Relaxed surfaces of RaLaY4O8 (Pmn21)

Miller indices refer to the conventional cell with roughly a = 3.4 Å, b = 10.3 Å, c = 12.1 Å. A slab's termination, or an adsorbate's site, needn't be the most stable one. Unless it was free, the lattice is the bulk crystal's, which may come from another functional.

A (010) slab (8 La, 64 O, 8 Ra and 32 Y atoms), relaxed in r2SCAN with the first 64 atoms held:
112
Lattice="6.8768 0 0 0 12.1255 0 0 0 36.5186" pbc="T T F"
O 0 9.93 12.732
O 3.438 9.93 12.732
La 1.719 7.956 13.069
La 5.158 7.956 13.069
La 0 1.893 13.154
La 3.438 1.893 13.154
O 1.719 3.868 13.491
O 5.158 3.868 13.491
O 1.719 0.208 14.337
O 5.158 0.208 14.337
Y 0 4.756 14.794
Y 3.438 4.756 14.794
O 0 7.02 14.841
O 3.438 7.02 14.841
Y 0 10.802 14.808
Y 3.438 10.802 14.808
O 1.719 9.434 15.373
O 5.158 9.434 15.373
O 0 2.576 15.69
O 3.438 2.576 15.69
O 1.719 5.166 16.304
O 5.158 5.166 16.304
Y 1.719 1.299 16.415
Y 5.158 1.299 16.415
Y 1.719 7.393 16.399
Y 5.158 7.393 16.399
O 0 11.91 16.791
O 3.438 11.91 16.791
O 0 7.929 17.865
O 3.438 7.929 17.865
Ra 0 4.232 18.263
Ra 3.438 4.232 18.263
Ra 1.719 10.294 18.256
Ra 5.158 10.294 18.256
O 1.719 1.866 18.654
O 5.158 1.866 18.654
O 1.719 5.847 19.727
O 5.158 5.847 19.727
Y 0 1.33 20.119
Y 3.438 1.33 20.119
Y 0 7.361 20.104
Y 3.438 7.361 20.104
O 0 11.229 20.214
O 3.438 11.229 20.214
O 1.719 8.638 20.828
O 5.158 8.638 20.828
O 0 3.372 21.145
O 3.438 3.372 21.145
O 1.719 0.957 21.678
O 5.158 0.957 21.678
Y 1.719 4.74 21.711
Y 5.158 4.74 21.711
Y 1.719 10.819 21.724
Y 5.158 10.819 21.724
O 0 6.271 22.182
O 3.438 6.271 22.182
O 0 9.93 23.028
O 3.438 9.93 23.028
La 0 1.893 23.45
La 3.438 1.893 23.45
La 1.719 7.956 23.365
La 5.158 7.956 23.365
O 1.719 3.868 23.787
O 5.158 3.868 23.787
Ra 1.745 10.951 7.725
Ra 6.763 4.184 7.926
O 1.666 1.544 8.506
O 5.268 2.154 8.68
O 5.249 5.88 9.45
O 1.621 5.862 9.486
Y 3.481 1.52 9.736
Y 3.421 7.236 9.806
Y 0 1.322 9.882
Y 0.017 7.398 9.893
O 0.092 11.188 9.887
O 3.338 11.317 9.868
O 1.766 8.512 10.738
O 5.108 8.487 10.694
O 0.023 3.356 10.961
O 3.422 3.307 11.099
Y 5.123 10.731 11.075
Y 5.154 4.685 11.348
Y 1.719 4.71 11.382
Y 1.73 10.819 11.371
O 5.158 0.867 11.472
O 1.677 0.95 11.567
O 3.449 6.244 11.897
O 6.866 6.273 11.97
O 5.169 0.21 24.549
O 1.708 0.181 24.622
O 0 6.93 25.047
O 3.481 7.013 24.952
Y 3.428 4.756 25.148
Y 3.438 10.773 25.136
Y 0.004 10.748 25.171
Y 0.035 4.668 25.444
O 1.735 9.37 25.419
O 5.135 9.419 25.558
O 0.05 2.424 25.825
O 3.391 2.449 25.78
Y 5.141 1.335 26.625
O 5.066 5.125 26.631
Y 5.158 7.385 26.637
Y 1.737 1.174 26.712
O 1.819 5.254 26.651
Y 1.676 7.582 26.782
O 3.537 11.924 27.032
O 6.785 11.943 27.069
O 6.767 8.216 27.839
O 3.492 7.607 28.013
Ra 5.271 10.247 28.593
Ra 3.412 4.889 28.794

A (010) slab with Ra2O2 beyond the crystal's formula (2 La, 18 O, 4 Ra and 8 Y atoms), relaxed in r2SCAN:
32
Lattice="3.4384 0 0 0 12.1255 0 0 0 27.0047" pbc="T T F"
Ra 1.719 10.108 8.016
Ra 0 4.171 8.208
O 0 8.392 8.298
O 1.719 2.295 9.116
O 1.719 5.685 9.749
Y 0 7.33 10.127
O 0 11.251 10.153
Y 0 1.397 10.28
O 1.719 8.515 11.009
O 0 3.284 11.552
Y 1.719 10.74 11.622
O 1.719 0.874 11.849
Y 1.719 4.673 11.833
O 0 6.25 12.287
O 0 9.968 13.012
La 1.719 7.891 13.4
La 0 1.829 13.605
O 1.719 3.906 13.992
O 1.719 0.187 14.718
O 0 6.937 15.155
Y 0 10.736 15.172
Y 0 4.677 15.383
O 1.719 9.347 15.453
O 0 2.452 15.996
Y 1.719 7.46 16.725
Y 1.719 1.267 16.877
O 1.719 5.188 16.851
O 0 11.748 17.256
O 0 8.358 17.889
O 1.719 2.329 18.706
Ra 1.719 10.234 18.796
Ra 0 4.046 18.988
